Relaxed crystal structures

CdGa2O4 (Pnma), relaxed in r2SCAN:
{"group": "Pnma", "cell": {"a": 9.122, "b": 2.962, "c": 10.59}, "sites": [["Cd", "4c", 0.2427, 0.25, 0.1539], ["Ga", "4c", 0.064, 0.25, 0.3869], ["Ga", "4c", 0.0835, 0.25, 0.8952], ["O", "4c", 0.0817, 0.25, 0.5708], ["O", "4c", 0.2962, 0.25, 0.8409], ["O", "4c", 0.3839, 0.25, 0.5231], ["O", "4c", 0.4708, 0.25, 0.2835]]}
